Relaxed structures: Fm-3m LiF(100) on P-3m1 Ho2O2Se(0001)

5 cells of LiF(100) on 3 of Ho2O2Se(0001), with [001] along [11-20]; the film is strained by −0.7% and −4.5% in the plane and +2.1% along its normal. The learned potential PET-MAD placed the film on the substrate, for up to three pairs of terminations. DFT then relaxed up to 6 Å on each side of the interface, with the rest of the substrate held and the rest of the film rigid, and the same atoms of each slab alone.

The interface (45 F, 18 Ho, 45 Li, 18 O and 9 Se atoms), relaxed in r2SCAN+rVV10:
135
Lattice="3.7897 0 0 -1.8948 9.8459 0 0 0 51.2" pbc="T T F"
O 0 2.188 6.861
O 1.895 5.47 6.861
O 0 8.752 6.861
Ho 1.893 1.093 7.437
Ho -0.001 4.375 7.437
Ho 1.894 7.657 7.437
Se -0.001 0.002 9.436
Se 1.894 3.284 9.436
Se -0.001 6.566 9.436
Ho -0.004 2.187 11.436
Ho 1.891 5.468 11.436
Ho -0.004 8.75 11.436
O 1.895 1.094 12.018
O 0 4.376 12.018
O 1.895 7.658 12.018
O 0 2.188 13.709
O 1.895 5.47 13.709
O 0 8.752 13.709
Ho 1.895 1.094 14.271
Ho 0 4.376 14.271
Ho 1.895 7.658 14.271
Se 0 0 16.235
Se 1.895 3.282 16.235
Se 0 6.564 16.235
Ho 0 2.188 18.2
Ho 1.895 5.47 18.2
Ho 0 8.752 18.2
O 1.895 1.094 18.762
O 0 4.376 18.762
O 1.895 7.658 18.762
O 0 2.188 20.453
O 1.895 5.47 20.453
O 0 8.752 20.453
Ho 1.895 1.092 21.019
Ho 0 4.376 21.01
Ho 1.895 7.66 21.013
Se 1.895 3.289 22.959
Se 0 6.57 22.98
Se 1.895 9.831 22.989
Ho 0 2.168 24.919
Ho 1.895 5.464 24.883
Ho 0 8.764 25.02
O 1.895 1.154 25.457
O 0 4.361 25.535
O 1.895 7.632 25.496
Li 1.895 1.596 27.444
F 0 1.689 27.427
F 0 9.154 27.409
Li 0.001 3.819 27.509
Li 1.895 9.23 27.849
F 1.895 3.66 27.86
F 0.001 5.571 28.155
Li 0.001 7.398 28.171
Li 1.895 5.542 28.274
F 1.895 7.417 28.258
F 1.895 1.534 29.789
Li 1.896 3.474 29.849
Li 0 1.611 29.851
F 1.895 9.506 29.87
F 0.001 3.505 30.053
Li 0.001 5.446 30.119
F 0.001 7.54 30.138
Li 1.896 7.492 30.13
Li 0 9.499 30.118
F 1.895 5.479 30.151
F 0 1.553 32.038
Li 0 3.518 32.032
Li 1.895 1.606 32.102
F 1.895 3.51 32.099
F 0.001 5.509 32.112
Li 1.895 5.467 32.106
Li 0.001 7.473 32.105
F 1.895 7.518 32.106
F 0.001 9.486 32.059
Li 1.895 9.478 32.111
Li 0 1.576 34.12
F 1.895 1.576 34.12
F 0.001 3.545 34.12
Li 1.895 3.545 34.12
Li 0.001 5.514 34.12
F 1.895 5.514 34.12
F 0 7.483 34.12
Li 1.895 7.483 34.12
Li 0.001 9.452 34.12
F 1.895 9.452 34.12
F 0 1.576 36.145
Li 1.895 1.576 36.145
Li 0.001 3.545 36.145
F 1.895 3.545 36.145
F 0.001 5.514 36.145
Li 1.895 5.514 36.145
Li 0 7.483 36.145
F 1.895 7.483 36.145
F 0.001 9.452 36.145
Li 1.895 9.452 36.145
Li 0 1.576 38.17
F 1.895 1.576 38.17
F 0.001 3.545 38.17
Li 1.895 3.545 38.17
Li 0.001 5.514 38.17
F 1.895 5.514 38.17
F 0 7.483 38.17
Li 1.895 7.483 38.17
Li 0.001 9.452 38.17
F 1.895 9.452 38.17
F 0 1.576 40.195
Li 1.895 1.576 40.195
Li 0.001 3.545 40.195
F 1.895 3.545 40.195
F 0.001 5.514 40.195
Li 1.895 5.514 40.195
Li 0 7.483 40.195
F 1.895 7.483 40.195
F 0.001 9.452 40.195
Li 1.895 9.452 40.195
Li 0.003 1.576 42.231
F 1.897 1.575 42.226
F 0.003 3.544 42.226
Li 1.897 3.546 42.231
Li 0.003 5.515 42.231
F 1.897 5.513 42.226
F 0.003 7.483 42.226
Li 1.897 7.484 42.231
Li 0.003 9.453 42.231
F 1.897 9.452 42.226
Li 1.899 1.574 44.204
Li 0.004 3.543 44.204
Li 1.899 5.512 44.204
Li 0.004 7.481 44.204
Li 1.899 9.45 44.204
F 0.004 1.576 44.285
F 1.899 3.545 44.285
F 0.004 5.514 44.285
F 1.899 7.483 44.285
F 0.004 9.452 44.285

The strained slab of Fm-3m LiF(100) alone (45 F and 45 Li atoms), relaxed in r2SCAN+rVV10:
90
Lattice="3.7897 0 0 -1.8948 9.8459 0 0 0 30.24" pbc="T T F"
F 0.002 1.58 6.995
F 1.897 3.549 6.995
F 0.002 5.518 6.995
F 1.897 7.487 6.995
F 0.002 9.457 6.995
Li 1.897 1.579 7.053
Li 0.002 3.548 7.053
Li 1.897 5.517 7.053
Li 0.002 7.486 7.053
Li 1.897 9.455 7.053
Li 0.001 1.579 9.033
F 1.896 1.58 9.045
F 0.001 3.549 9.045
Li 1.896 3.548 9.033
Li 0.001 5.518 9.033
F 1.896 5.519 9.045
F 0.001 7.488 9.045
Li 1.896 7.487 9.033
Li 0.001 9.456 9.033
F 1.896 9.457 9.045
F 0 1.581 11.069
Li 1.895 1.58 11.069
Li 0 3.549 11.069
F 1.895 3.55 11.069
F 0 5.519 11.069
Li 1.895 5.518 11.069
Li 0 7.487 11.069
F 1.895 7.488 11.069
F 0 9.457 11.069
Li 1.895 9.457 11.069
Li 0 1.581 13.096
F 1.894 1.581 13.096
F 0 3.551 13.096
Li 1.894 3.551 13.096
Li 0 5.52 13.096
F 1.894 5.52 13.096
F 0 7.489 13.096
Li 1.894 7.489 13.096
Li 0 9.458 13.096
F 1.894 9.458 13.096
F 0 1.581 15.121
Li 1.894 1.581 15.121
Li 0 3.551 15.121
F 1.894 3.551 15.121
F 0 5.52 15.121
Li 1.894 5.52 15.121
Li 0 7.489 15.121
F 1.894 7.489 15.121
F 0 9.458 15.121
Li 1.894 9.458 15.121
Li 0 1.581 17.146
F 1.894 1.581 17.146
F 0 3.551 17.146
Li 1.894 3.551 17.146
Li 0 5.52 17.146
F 1.894 5.52 17.146
F 0 7.489 17.146
Li 1.894 7.489 17.146
Li 0 9.458 17.146
F 1.894 9.458 17.146
F 0 1.581 19.171
Li 1.894 1.581 19.171
Li 0 3.551 19.171
F 1.894 3.551 19.171
F 0 5.52 19.171
Li 1.894 5.52 19.171
Li 0 7.489 19.171
F 1.894 7.489 19.171
F 0 9.458 19.171
Li 1.894 9.458 19.171
Li 0.002 1.582 21.207
F 1.896 1.581 21.202
F 0.002 3.55 21.202
Li 1.896 3.551 21.207
Li 0.002 5.521 21.207
F 1.896 5.52 21.202
F 0.002 7.489 21.202
Li 1.896 7.49 21.207
Li 0.002 9.459 21.207
F 1.896 9.458 21.202
Li 1.897 1.579 23.18
Li 0.003 3.549 23.18
Li 1.897 5.518 23.18
Li 0.003 7.487 23.18
Li 1.897 9.456 23.18
F 0.003 1.581 23.261
F 1.898 3.551 23.261
F 0.003 5.52 23.261
F 1.898 7.489 23.261
F 0.003 9.458 23.261
